Relaxed structures from a DFT study of interstitial Al in HfZrO4 (P-1)

They can include metastable forms and reference structures, such as a clean host or a free molecule. Learned potentials proposed many of the starting structures, and made any amorphous part.

A periodic cell (AlHf24O96Zr24, charge +2, atomic moments summing to 0.7 μB), relaxed in r2SCAN:
145
Lattice="4.2063 -10.4216 -5.2528 -4.2767 -10.3946 5.2606 -6.9153 -0.0147 -10.4522" pbc="T T T"
Zr -3.384 -10.622 -14.084
O -2.464 -9.033 -12.971
O -4.316 -6.101 -12.287
O -4.28 -11.285 -12.234
Zr -0.885 -10.213 -11.978
Hf -3.156 -12.845 -11.556
Hf -3.155 -7.609 -11.573
O -4.897 -13.893 -11.282
O -4.886 -8.675 -11.347
O -6.774 -16.911 -10.572
O -6.726 -11.706 -10.563
O -1.599 -11.702 -10.571
O -6.711 -6.498 -10.579
O -6.634 -1.326 -10.558
O -2.06 -9.149 -10.403
O -3.91 -17.355 -9.665
O -3.928 -12.202 -9.656
O -3.896 -6.969 -9.671
Hf -0.517 -7.961 -9.465
Hf -5.608 -18.42 -9.368
Hf -5.661 -13.253 -9.371
Hf -5.634 -8.02 -9.399
Hf -5.575 -2.828 -9.381
Zr -2.73 -15.838 -8.956
Zr -2.808 -10.644 -9.031
Zr -2.708 -5.417 -8.965
Zr -7.887 -15.855 -8.942
Zr -7.855 -10.638 -8.926
Zr -7.825 -5.448 -8.931
O -4.471 -14.752 -8.676
O -4.508 -9.576 -8.728
O 0.654 -9.487 -8.683
O -4.434 -4.346 -8.677
O -6.284 -16.957 -7.966
O -6.266 -11.78 -7.951
O -1.156 -11.751 -7.974
O -6.242 -6.571 -7.966
O -1.119 -6.542 -7.986
O -1.763 -8.971 -7.85
O -6.105 -1.43 -7.901
O -1.632 -14.246 -7.75
O -6.785 -14.271 -7.731
O -6.762 -9.056 -7.734
O -6.758 -3.874 -7.738
O -3.454 -16.478 -7.033
O -8.569 -11.293 -7.007
O -3.405 -11.237 -7.035
Zr -0.327 -10.107 -7.001
O -8.551 -6.093 -7.015
O -3.425 -6.027 -7.037
O 1.678 -11.249 -6.9
Zr -5.199 -15.403 -6.773
Zr -5.183 -10.185 -6.753
Zr -5.162 -4.973 -6.751
Hf -2.276 -17.987 -6.331
Hf -7.39 -12.801 -6.305
Hf -2.322 -12.833 -6.348
Hf -7.37 -7.598 -6.315
Hf -2.32 -7.545 -6.327
O -3.993 -13.841 -6.077
O -4.016 -8.635 -6.068
O -4 -19.055 -6.049
O -9.105 -13.89 -6.025
O -9.082 -8.668 -6.022
O -3.952 -3.444 -6.031
O 1.177 -8.948 -5.948
O -5.864 -16.883 -5.352
O -0.679 -6.492 -5.353
O -0.718 -16.872 -5.34
O -5.799 -11.682 -5.337
O -0.376 -11.452 -5.271
O -5.809 -6.474 -5.341
Al 1.423 -10.657 -5.159
O -1.254 -9.07 -5.197
O -6.273 -14.325 -5.109
O -1.179 -14.284 -5.13
O -6.299 -9.131 -5.105
O -6.275 -3.921 -5.116
O -1.15 -3.929 -5.131
O -2.911 -12.154 -4.462
O -3.056 -17.327 -4.447
O -8.117 -12.164 -4.4
O 2.093 -12.173 -4.417
O 2.093 -7.018 -4.447
O -3.028 -6.916 -4.436
O -2.99 -1.712 -4.38
Hf 0.325 -7.978 -4.155
Hf -4.701 -2.812 -4.152
Hf 0.372 -13.308 -4.104
Hf -4.722 -13.207 -4.135
Hf -4.741 -8.008 -4.139
Zr -1.849 -15.855 -3.7
Zr -6.946 -10.629 -3.698
Zr -1.825 -10.59 -3.69
Zr -1.824 -5.415 -3.714
O 1.473 -9.716 -3.58
O 1.552 -14.774 -3.444
O -3.554 -14.72 -3.431
O -8.693 -9.559 -3.417
O -3.554 -9.522 -3.441
O -3.534 -4.312 -3.425
O -0.272 -16.998 -2.719
O -5.338 -11.758 -2.726
O -0.245 -11.811 -2.706
O -0.241 -6.561 -2.736
O -5.355 -6.545 -2.719
O -0.787 -19.483 -2.478
O -0.759 -14.298 -2.495
O -5.87 -14.232 -2.494
O -5.853 -9.036 -2.484
O -0.711 -9.049 -2.532
O -0.704 -3.864 -2.514
O -2.611 -16.574 -1.8
O -2.543 -11.268 -1.799
O -2.535 -6.076 -1.797
O -7.627 -11.249 -1.746
Zr -4.303 -15.384 -1.52
Zr 0.843 -15.413 -1.514
Zr -4.285 -10.177 -1.505
Zr 0.862 -10.238 -1.518
Zr -4.251 -4.966 -1.513
Zr 0.89 -4.992 -1.536
Hf -1.383 -18.028 -1.069
Hf -6.496 -12.787 -1.059
Hf -1.388 -12.804 -1.084
Hf -1.373 -7.592 -1.084
Hf -1.284 -2.462 -1.095
O -3.106 -13.873 -0.807
O -3.093 -8.661 -0.801
O -3.046 -3.467 -0.786
O -4.943 -11.669 -0.08
O -0.239 -19.493 0.123
O -0.302 -14.342 0.109
O -0.277 -9.139 0.09
O -0.252 -3.925 0.097
O -5.415 -9.118 0.152
O -2.137 -12.145 0.81
O -2.11 -6.953 0.812
Hf -3.851 -13.216 1.092
Hf -3.828 -8.014 1.108
Zr -6.057 -10.597 1.562
O -2.699 -14.75 1.788
O -2.686 -9.539 1.814
O -4.534 -11.769 2.537
Zr -3.37 -10.175 3.751

A periodic cell (AlHf12O48Zr12, charge +1), relaxed in r2SCAN:
73
Lattice="-6.0065 5.1987 -5.2178 -6.0416 -5.2094 -5.2139 -3.3502 0.0228 10.493" pbc="T T T"
O -8.372 -0.751 -6.922
Zr -10.223 0.224 -6.707
Hf -7.382 -2.437 -6.296
Hf -7.338 2.815 -6.276
O -9.105 1.791 -6.015
O -10.884 -1.281 -5.31
O -6.26 -3.889 -5.089
O -11.393 1.27 -5.086
O -6.349 1.305 -5.134
O -8.027 -1.788 -4.408
O -8.119 3.495 -4.379
Hf -4.72 -2.891 -4.077
Hf -9.83 -2.802 -4.117
Hf -9.819 2.396 -4.12
Zr -12.031 -0.232 -3.676
Zr -6.926 -0.204 -3.671
O -8.656 0.859 -3.426
O -10.443 -1.365 -2.711
O -5.32 -1.393 -2.671
O -5.318 3.851 -2.682
O -5.858 -3.859 -2.46
O -10.958 1.348 -2.505
O -5.779 1.353 -2.493
O -7.62 -0.867 -1.763
O -2.473 -0.832 -1.785
O -7.634 4.327 -1.771
O -12.733 -0.895 -1.719
Zr -9.371 0.195 -1.496
Zr -4.256 0.167 -1.501
Zr -14.428 0.235 -1.422
Hf -6.435 2.821 -1.066
Hf -6.472 -2.395 -1.038
O -3.072 1.777 -0.902
O -8.195 -3.466 -0.778
O -8.149 1.741 -0.813
O -10.028 -1.304 -0.088
O -4.911 -1.257 -0.069
O -10.485 1.29 0.042
O -5.35 1.278 0.147
O -7.179 3.47 0.815
O -12.365 -1.828 0.912
O -7.225 -1.731 0.875
Hf -8.925 2.427 1.042
Hf -8.932 -2.833 1.12
Zr -11.105 -0.176 1.561
Zr -6.058 -0.177 1.582
Zr -0.907 -0.211 1.551
O -12.953 0.827 1.829
O -7.82 0.895 1.798
O -2.64 0.886 1.8
O -7.761 -4.334 1.86
O -4.486 -1.349 2.544
O -10.411 1.632 2.55
O -9.554 -1.546 2.599
O -9.399 3.886 2.586
O -10.095 -3.918 2.81
O -4.943 1.371 2.768
Zr -8.953 0.275 3.419
O -6.767 -0.787 3.595
Zr -3.346 0.235 3.725
Hf -5.533 -2.436 4.129
Hf -5.579 2.796 4.223
O -7.261 -3.439 4.496
O -7.272 1.576 4.533
O -3.996 -1.284 5.165
O -8.917 -1.109 5.241
O -9.105 3.958 5.202
Al -7.222 -0.169 5.261
O -4.475 1.231 5.396
O -6.367 -1.596 6.011
Hf -8.077 2.472 6.361
Zr -4.915 -0.241 6.915
O -6.975 0.687 6.865

A periodic cell (AlHf12O48Zr12, charge +2, atomic moments summing to 0.7 μB), relaxed in r2SCAN:
73
Lattice="-6.0065 5.1987 -5.2178 -6.0416 -5.2094 -5.2139 -3.3502 0.0228 10.493" pbc="T T T"
O -8.499 -0.8 -6.968
Zr -10.286 0.166 -6.714
Hf -7.421 -2.358 -6.277
Hf -7.404 2.783 -6.319
O -9.102 1.785 -6.111
O -10.929 -1.267 -5.285
O -6.375 -3.871 -5.164
O -11.371 1.273 -5.073
O -6.267 1.328 -5.106
O -8.138 -1.737 -4.384
O -7.999 3.438 -4.437
Hf -9.854 -2.82 -4.111
Hf -4.808 -2.783 -4.118
Hf -4.725 2.321 -4.086
Hf -9.808 2.405 -4.125
Zr -6.947 -0.21 -3.67
Zr -12.04 -0.192 -3.648
O -8.676 0.88 -3.42
O -10.523 -1.371 -2.678
O -5.353 -1.364 -2.685
O -5.315 3.813 -2.677
O -5.841 -3.852 -2.499
O -10.978 1.342 -2.452
O -5.845 1.339 -2.468
O -7.656 -0.873 -1.773
O -2.475 -0.824 -1.787
O -7.616 4.328 -1.779
O -12.797 -0.826 -1.601
Zr -9.37 0.228 -1.473
Zr -4.251 0.214 -1.481
Hf -6.48 -2.385 -1.059
Hf -6.447 2.812 -1.051
O -8.193 -3.472 -0.801
O -8.16 1.752 -0.772
O -3.105 1.793 -0.83
O -10.001 -1.297 -0.073
O -4.883 -1.279 -0.084
Al -13.055 -0.23 0.138
O -5.383 1.275 0.144
O -10.435 1.318 0.158
O -7.216 -1.74 0.816
O -12.383 -1.749 0.883
O -7.199 3.502 0.869
Hf -8.967 -2.764 1.061
Hf -8.886 2.402 1.114
Zr -6.026 -0.237 1.547
Zr -0.901 -0.187 1.548
Zr -10.954 -0.169 1.669
O -13.01 0.711 1.718
O -7.805 -4.284 1.834
O -7.759 0.857 1.84
O -2.645 0.853 1.78
O -4.428 -1.384 2.519
O -9.596 3.885 2.517
O -9.468 -1.399 2.607
O -10.255 -3.774 2.66
O -4.934 1.334 2.739
O -10.014 1.416 2.789
Zr -8.8 -4.888 3.509
O -6.743 -0.928 3.494
Zr -3.343 0.202 3.719
Zr -8.44 0.228 3.778
Hf -5.569 -2.426 4.183
Hf -5.519 2.747 4.15
O -7.264 1.74 4.475
O -7.3 -3.721 4.566
O -4.054 -1.281 5.13
O -9.145 -1.245 5.208
O -8.819 4.173 5.238
O -4.494 1.274 5.325
O -6.377 -1.827 6.083
Zr -5.237 -0.235 6.706
O -6.944 0.818 7.03

A periodic cell (AlHf12O48Zr12, charge +3), relaxed in HSE06:
73
Lattice="-6.0065 5.1987 -5.2178 -6.0416 -5.2094 -5.2139 -3.3502 0.0228 10.493" pbc="T T T"
O -8.584 -0.868 -7.058
Zr -10.323 0.139 -6.691
Hf -7.442 -2.385 -6.347
O -9.073 1.801 -6.177
Hf -7.06 2.891 -6.041
O -10.925 -1.297 -5.29
O -6.363 -3.964 -5.159
O -11.344 1.258 -5.099
O -6.21 1.275 -5.078
O -8.112 -1.753 -4.428
O -8.073 3.497 -4.399
Hf -4.945 -2.811 -4.269
Hf -9.842 -2.831 -4.102
Hf -9.836 2.418 -4.128
Zr -12.038 -0.218 -3.664
Zr -6.962 -0.224 -3.676
O -8.637 0.896 -3.447
O -5.333 -1.398 -2.735
O -10.462 -1.349 -2.698
O -5.311 3.836 -2.658
O -5.858 -3.881 -2.508
O -5.765 1.306 -2.467
O -10.932 1.365 -2.478
O -2.506 -1.141 -1.896
O -7.641 -0.866 -1.799
O -7.643 4.317 -1.755
O -12.735 -0.82 -1.736
Zr -9.37 0.22 -1.505
Zr -4.247 0.177 -1.505
Zr -14.45 0.257 -1.507
Hf -6.48 -2.389 -1.066
Hf -6.457 2.784 -1.047
O -8.187 -3.466 -0.766
O -8.191 1.734 -0.765
O -3.062 1.671 -0.816
O -10.017 -1.267 -0.09
O -4.892 -1.273 -0.101
O -5.377 1.248 0.145
O -10.506 1.257 0.129
O -7.199 -1.703 0.841
O -12.304 -1.742 0.882
O -7.184 3.465 0.851
Hf -8.914 -2.783 1.106
Hf -8.911 2.438 1.101
Zr -11.124 -0.266 1.513
Zr -6.036 -0.194 1.558
Zr -0.901 -0.19 1.617
O -7.735 -4.294 1.838
O -2.621 0.879 1.848
O -7.849 0.873 1.892
O -12.898 0.995 1.873
O -9.6 -1.273 2.534
O -4.479 -1.342 2.516
Al -12.062 2.398 2.578
O -9.469 3.938 2.604
O -10.076 -3.822 2.736
O -4.942 1.353 2.749
O -10.356 1.598 2.703
O -6.736 -0.827 3.558
Zr -3.349 0.236 3.729
Zr -8.407 0.213 3.765
Hf -5.553 2.828 4.146
Hf -5.559 -2.425 4.171
O -7.345 -3.388 4.454
O -7.313 1.792 4.476
O -9.187 -1.248 5.135
O -4.048 -1.255 5.171
O -8.984 4.028 5.29
O -4.457 1.294 5.35
O -6.271 -1.883 6.244
Hf -7.94 2.378 6.44
Zr -5.032 -0.134 6.782
O -6.798 0.821 7.088

A periodic cell (AlHf12O48Zr12, charge +2, net moment 1 μB), relaxed in HSE06:
73
Lattice="-6.0065 5.1987 -5.2178 -6.0416 -5.2094 -5.2139 -3.3502 0.0228 10.493" pbc="T T T"
O -8.538 -0.948 -6.995
Zr -10.219 0.205 -6.7
Hf -7.349 -2.441 -6.293
Hf -7.306 2.728 -6.323
O -9.053 1.708 -5.992
O -10.931 -1.254 -5.268
O -6.207 -3.904 -5.098
O -6.276 1.248 -5.144
O -11.4 1.32 -5.083
O -8.156 -1.828 -4.398
O -8.125 3.45 -4.381
Hf -9.94 -2.777 -4.099
Hf -9.858 2.32 -4.066
Zr -7.018 -0.251 -3.76
Zr -12.084 -0.206 -3.646
Zr -6.704 5.026 -3.59
O -8.709 0.805 -3.427
O -10.499 -1.35 -2.667
O -5.381 -1.322 -2.733
O -5.221 3.803 -2.652
O -5.977 1.402 -2.595
O -5.776 -3.814 -2.465
O -10.966 1.331 -2.446
O -12.805 -0.873 -1.768
O -7.627 -0.832 -1.784
Zr -4.531 0.298 -1.748
O -7.611 4.407 -1.749
O -2.543 -0.831 -1.647
Zr -14.501 0.23 -1.454
Zr -9.382 0.215 -1.465
Hf -6.534 -2.416 -1.084
Hf -6.514 2.858 -1.048
O -8.232 -3.425 -0.868
O -8.24 1.781 -0.805
O -3.043 1.461 -0.689
O -10.019 -1.267 -0.067
O -4.596 -1.035 -0.019
Al -2.792 -0.236 0.1
O -5.461 1.336 0.071
O -10.511 1.269 0.168
O -12.346 -1.722 0.833
O -7.119 -1.742 0.794
O -7.226 3.491 0.843
Hf -8.932 -2.791 1.114
Hf -8.942 2.392 1.124
Zr -11.16 -0.231 1.57
Zr -6.035 -0.18 1.573
O -2.738 0.704 1.681
O -7.786 -4.309 1.836
O -7.76 0.864 1.819
O -12.873 0.866 1.876
O -9.572 -1.368 2.538
O -4.455 -1.371 2.558
O -9.627 3.853 2.554
O -4.921 1.352 2.737
O -10.091 -3.862 2.786
O -10.053 1.328 2.761
O -6.758 -0.87 3.445
Zr -8.473 0.206 3.738
Zr -3.372 0.177 3.734
Hf -5.575 -2.383 4.187
Hf -5.574 2.83 4.175
O -7.288 1.728 4.442
O -7.287 -3.458 4.473
O -9.187 -1.266 5.15
O -4.017 -1.245 5.162
O -9.097 3.923 5.155
O -4.453 1.278 5.383
O -6.321 -1.678 6.106
Hf -8.058 2.449 6.299
Hf -8.009 -2.795 6.354
Zr -5.125 -0.174 6.806
O -6.884 0.932 7.088

A periodic cell (AlHf12O48Zr12, charge +1), relaxed in HSE06:
73
Lattice="-6.0065 5.1987 -5.2178 -6.0416 -5.2094 -5.2139 -3.3502 0.0228 10.493" pbc="T T T"
O -8.52 -0.828 -7.026
Zr -10.234 0.245 -6.63
Hf -7.429 -2.402 -6.336
Hf -7.352 2.824 -6.296
O -9.06 1.739 -5.975
O -10.968 -1.252 -5.333
O -6.562 -3.853 -5.174
O -6.291 1.193 -5.088
O -11.374 1.287 -5.038
O -8.205 -1.693 -4.433
O -8.068 3.493 -4.409
Hf -9.894 -2.803 -4.12
Hf -4.765 2.166 -4.109
Hf -9.809 2.412 -4.074
Zr -6.983 -0.29 -3.68
Zr -12.077 -0.185 -3.625
O -8.647 0.896 -3.354
O -5.152 3.947 -2.883
O -5.396 -1.363 -2.717
O -10.513 -1.331 -2.68
O -5.779 -3.872 -2.469
O -5.843 1.368 -2.466
O -10.959 1.359 -2.431
O -7.698 -0.9 -1.769
O -2.522 -0.867 -1.781
O -7.589 4.346 -1.804
O -12.812 -0.833 -1.697
Zr -9.387 0.233 -1.477
Zr -4.256 0.19 -1.494
Hf -6.468 -2.388 -1.063
Hf -6.5 2.811 -1.036
O -8.189 -3.492 -0.767
O -3.156 1.774 -0.834
O -8.19 1.747 -0.748
O -4.901 -1.27 -0.09
O -10.064 -1.274 -0.044
O -5.411 1.266 0.145
O -10.481 1.281 0.179
O -7.222 -1.725 0.832
O -12.435 -1.624 0.861
O -7.192 3.472 0.863
Al -13.684 -0.381 0.961
Hf -8.941 -2.834 1.108
Hf -8.917 2.423 1.151
Zr -0.95 -0.133 1.513
Zr -10.946 -0.165 1.649
Zr -6.046 -0.213 1.55
O -7.781 -4.322 1.839
O -7.771 0.868 1.85
O -2.649 0.926 1.834
O -12.752 0.875 1.881
O -4.438 -1.321 2.529
O -9.52 -1.345 2.562
O -9.591 3.873 2.553
O -10.147 -3.811 2.705
O -10.021 1.357 2.806
O -4.947 1.375 2.753
O -6.712 -0.807 3.475
Zr -8.574 -4.904 3.746
Zr -3.368 0.239 3.728
Zr -8.448 0.195 3.778
Hf -5.593 -2.365 4.184
Hf -5.579 2.83 4.152
O -7.399 -3.285 4.335
O -7.281 1.707 4.513
O -9.185 -1.272 5.168
O -3.997 -1.249 5.152
O -9.066 3.829 5.155
O -4.5 1.287 5.344
O -6.335 -1.752 6.082
Hf -8.126 -2.84 6.254
Zr -5.14 -0.234 6.776
O -6.878 0.82 7.077

A periodic cell (AlHf12O48Zr12, charge +2, net moment 1 μB), relaxed in HSE06:
73
Lattice="-6.0065 5.1987 -5.2178 -6.0416 -5.2094 -5.2139 -3.3502 0.0228 10.493" pbc="T T T"
O -8.579 -0.856 -7.049
Zr -10.324 0.146 -6.681
Hf -7.437 -2.384 -6.344
O -9.078 1.812 -6.173
Hf -7.026 3.002 -6.048
O -10.932 -1.289 -5.279
O -6.392 -3.913 -5.142
O -11.354 1.259 -5.096
O -6.208 1.282 -5.089
O -8.124 -1.737 -4.432
O -8.062 3.484 -4.381
Hf -9.847 -2.826 -4.103
Hf -9.829 2.415 -4.141
Zr -6.949 -0.213 -3.693
Zr -12.066 -0.218 -3.645
O -8.641 0.891 -3.449
O -5.343 -1.39 -2.745
O -10.462 -1.348 -2.695
O -5.307 3.84 -2.629
O -5.849 -3.879 -2.508
O -5.773 1.309 -2.467
O -10.941 1.362 -2.481
O -2.549 -1.134 -1.918
O -7.644 -0.864 -1.805
O -7.649 4.318 -1.765
O -12.754 -0.846 -1.74
Zr -14.534 0.218 -1.474
Zr -9.375 0.216 -1.511
Zr -4.243 0.176 -1.516
Hf -6.48 -2.385 -1.076
Hf -6.458 2.793 -1.05
O -8.185 -3.467 -0.772
O -8.192 1.73 -0.779
O -3.076 1.689 -0.825
O -10.008 -1.269 -0.092
O -4.895 -1.271 -0.109
O -10.514 1.246 0.121
O -5.383 1.252 0.147
O -7.202 -1.705 0.836
O -7.198 3.464 0.839
O -12.266 -1.781 0.906
Hf -8.916 -2.796 1.111
Hf -8.926 2.426 1.089
Zr -11.122 -0.276 1.516
Zr -6.039 -0.195 1.556
Zr -0.888 -0.188 1.587
O -7.753 -4.298 1.843
O -2.62 0.883 1.838
O -7.849 0.872 1.886
O -12.882 0.991 1.883
O -9.596 -1.28 2.536
O -4.484 -1.343 2.502
O -9.467 3.917 2.547
Al -12.041 2.39 2.597
O -10.109 -3.822 2.729
O -4.944 1.353 2.746
O -10.337 1.587 2.711
O -6.748 -0.827 3.55
Zr -3.349 0.23 3.718
Zr -8.431 0.235 3.773
Hf -5.555 2.831 4.15
Hf -5.586 -2.434 4.162
O -7.368 -3.394 4.454
O -7.297 1.776 4.474
O -4.059 -1.264 5.143
O -9.181 -1.24 5.138
O -4.447 1.282 5.344
O -8.834 3.994 5.365
Hf -8.285 -2.796 6.226
O -6.257 -1.902 6.241
Hf -7.961 2.375 6.437
Zr -5.04 -0.142 6.772
O -6.802 0.802 7.079

A periodic cell (AlHf12O48Zr12, charge +3), relaxed in DD-RSH-CAM:
73
Lattice="-6.0065 5.1987 -5.2178 -6.0416 -5.2094 -5.2139 -3.3502 0.0228 10.493" pbc="T T T"
O -8.601 -0.89 -7.083
Zr -10.321 0.139 -6.694
Hf -7.449 -2.389 -6.348
O -9.064 1.795 -6.178
Hf -7.065 2.888 -6.036
O -10.937 -1.296 -5.299
O -6.353 -3.955 -5.153
O -11.329 1.257 -5.096
O -6.202 1.281 -5.074
O -8.128 -1.727 -4.452
O -8.084 3.518 -4.416
Hf -9.838 -2.829 -4.101
Hf -9.832 2.421 -4.132
Zr -12.043 -0.218 -3.664
Zr -6.969 -0.223 -3.676
O -8.622 0.918 -3.429
O -5.352 -1.392 -2.743
O -10.476 -1.347 -2.705
O -5.323 3.84 -2.661
O -5.848 -3.887 -2.505
O -5.75 1.305 -2.458
O -10.917 1.361 -2.47
O -2.512 -1.167 -1.908
O -7.658 -0.887 -1.823
O -12.755 -0.847 -1.763
O -7.66 4.298 -1.781
Zr -9.364 0.222 -1.505
Zr -4.244 0.178 -1.5
Zr -14.448 0.258 -1.507
Hf -6.485 -2.39 -1.069
Hf -6.462 2.787 -1.048
O -3.053 1.654 -0.794
O -8.173 -3.486 -0.743
O -8.177 1.712 -0.744
O -10.031 -1.268 -0.097
O -4.903 -1.276 -0.113
O -10.494 1.258 0.136
O -5.368 1.251 0.156
O -7.213 -1.679 0.819
O -7.201 3.49 0.827
O -12.316 -1.723 0.858
Hf -8.91 -2.782 1.106
Hf -8.909 2.44 1.1
Zr -11.13 -0.267 1.508
Zr -6.04 -0.195 1.559
Zr -0.903 -0.189 1.615
O -7.719 -4.269 1.862
O -7.84 0.894 1.916
O -2.604 0.906 1.873
O -12.889 1.014 1.887
O -9.614 -1.266 2.527
O -4.494 -1.341 2.506
Al -12.053 2.398 2.579
O -9.481 3.95 2.6
O -10.064 -3.822 2.739
O -10.357 1.607 2.703
O -4.929 1.35 2.757
O -6.751 -0.852 3.54
Zr -3.344 0.237 3.73
Zr -8.4 0.209 3.768
Hf -5.558 2.826 4.146
Hf -5.561 -2.43 4.174
O -7.331 -3.413 4.476
O -7.294 1.758 4.503
O -9.191 -1.256 5.131
O -4.058 -1.255 5.168
O -8.993 4.022 5.284
O -4.443 1.292 5.36
Hf -8.288 -2.786 6.224
O -6.263 -1.889 6.248
Hf -7.933 2.381 6.443
Zr -5.032 -0.133 6.785
O -6.781 0.839 7.117

A periodic cell (AlHf12O48Zr12, charge +2, net moment 1 μB), relaxed in DD-RSH-CAM:
73
Lattice="-6.0065 5.1987 -5.2178 -6.0416 -5.2094 -5.2139 -3.3502 0.0228 10.493" pbc="T T T"
O -8.547 -0.966 -7.02
Zr -10.21 0.199 -6.702
Hf -7.347 -2.439 -6.296
Hf -7.308 2.726 -6.32
O -9.04 1.683 -5.969
O -10.942 -1.254 -5.274
O -6.192 -3.894 -5.093
O -11.392 1.324 -5.076
O -6.267 1.253 -5.138
O -8.171 -1.808 -4.426
O -8.142 3.468 -4.4
Hf -9.941 -2.778 -4.104
Hf -9.857 2.319 -4.063
Zr -7.022 -0.249 -3.76
Zr -12.091 -0.208 -3.647
Zr -6.715 5.035 -3.587
O -8.692 0.828 -3.404
O -10.516 -1.351 -2.677
O -5.39 -1.316 -2.734
O -5.235 3.811 -2.66
O -5.963 1.395 -2.589
O -5.763 -3.82 -2.459
O -10.951 1.326 -2.44
O -12.822 -0.894 -1.79
O -7.651 -0.869 -1.813
O -7.632 4.379 -1.771
Zr -4.525 0.293 -1.75
O -2.547 -0.834 -1.643
Zr -9.376 0.214 -1.465
Zr -14.495 0.231 -1.45
Hf -6.538 -2.421 -1.086
Hf -6.513 2.858 -1.05
O -8.219 -3.451 -0.851
O -8.222 1.755 -0.782
O -3.039 1.439 -0.677
O -10.029 -1.272 -0.077
O -4.599 -1.029 -0.023
Al -2.799 -0.234 0.1
O -5.451 1.344 0.075
O -10.497 1.27 0.175
O -12.36 -1.697 0.81
O -7.126 -1.722 0.771
O -7.239 3.514 0.819
Hf -8.929 -2.792 1.114
Hf -8.937 2.393 1.123
Zr -11.162 -0.231 1.568
Zr -6.038 -0.179 1.575
O -2.745 0.704 1.679
O -7.741 0.889 1.845
O -7.769 -4.285 1.861
O -12.85 0.891 1.901
O -9.582 -1.365 2.528
O -9.643 3.852 2.547
O -4.472 -1.37 2.552
O -4.911 1.35 2.742
O -10.075 -3.866 2.795
O -10.038 1.328 2.77
O -6.775 -0.892 3.424
Zr -8.467 0.21 3.741
Zr -3.37 0.171 3.731
Hf -5.578 -2.383 4.186
Hf -5.578 2.83 4.174
O -7.268 -3.481 4.498
O -7.274 1.71 4.469
O -9.2 -1.262 5.143
O -9.109 3.92 5.15
O -4.03 -1.248 5.154
O -4.442 1.278 5.393
O -6.333 -1.656 6.09
Hf -8.058 2.454 6.303
Hf -8.003 -2.795 6.356
Zr -5.128 -0.171 6.809
O -6.872 0.953 7.111

A periodic cell (AlHf12O48Zr12, charge +1), relaxed in DD-RSH-CAM:
73
Lattice="-6.0065 5.1987 -5.2178 -6.0416 -5.2094 -5.2139 -3.3502 0.0228 10.493" pbc="T T T"
O -8.537 -0.854 -7.05
Zr -10.228 0.243 -6.621
Hf -7.43 -2.405 -6.334
Hf -7.354 2.828 -6.292
O -9.043 1.717 -5.959
O -10.976 -1.257 -5.345
O -6.554 -3.842 -5.171
O -6.277 1.19 -5.081
O -11.359 1.289 -5.031
O -8.216 -1.672 -4.454
O -8.087 3.52 -4.432
Hf -9.885 -2.803 -4.118
Hf -4.759 2.166 -4.112
Hf -9.803 2.414 -4.078
Zr -6.993 -0.289 -3.681
Zr -12.083 -0.185 -3.631
O -8.634 0.92 -3.332
O -5.163 3.952 -2.894
O -5.416 -1.36 -2.724
O -10.528 -1.33 -2.689
O -5.769 -3.876 -2.46
O -5.822 1.371 -2.458
O -10.942 1.358 -2.423
O -7.718 -0.925 -1.797
O -2.537 -0.893 -1.805
O -7.595 4.324 -1.827
O -12.821 -0.857 -1.726
Zr -9.378 0.232 -1.476
Zr -4.249 0.191 -1.489
Hf -6.476 -2.387 -1.063
Hf -6.506 2.808 -1.029
O -3.139 1.748 -0.807
O -8.175 -3.513 -0.742
O -8.177 1.724 -0.727
O -4.915 -1.271 -0.099
O -10.083 -1.272 -0.049
O -10.469 1.284 0.189
O -5.399 1.273 0.159
O -7.236 -1.699 0.81
O -12.45 -1.61 0.847
O -7.208 3.498 0.841
Al -13.694 -0.39 0.979
Hf -8.938 -2.829 1.109
Hf -8.91 2.423 1.148
Zr -6.053 -0.209 1.548
Zr -0.963 -0.128 1.509
Zr -10.952 -0.169 1.646
O -7.763 -4.296 1.862
O -12.767 0.859 1.881
O -7.753 0.9 1.877
O -2.633 0.95 1.86
O -4.451 -1.317 2.52
O -9.606 3.87 2.544
O -9.53 -1.338 2.558
O -10.125 -3.818 2.713
O -10.019 1.35 2.807
O -4.928 1.375 2.765
O -6.727 -0.827 3.45
Zr -8.558 -4.91 3.748
Zr -3.357 0.24 3.731
Zr -8.442 0.193 3.776
Hf -5.598 -2.358 4.182
Hf -5.58 2.829 4.154
O -7.392 -3.291 4.347
O -7.266 1.684 4.532
O -4.008 -1.248 5.144
O -9.196 -1.275 5.161
O -9.075 3.828 5.152
O -4.483 1.289 5.352
O -6.342 -1.739 6.067
Hf -8.125 -2.839 6.251
Zr -5.147 -0.232 6.774
O -6.864 0.843 7.102
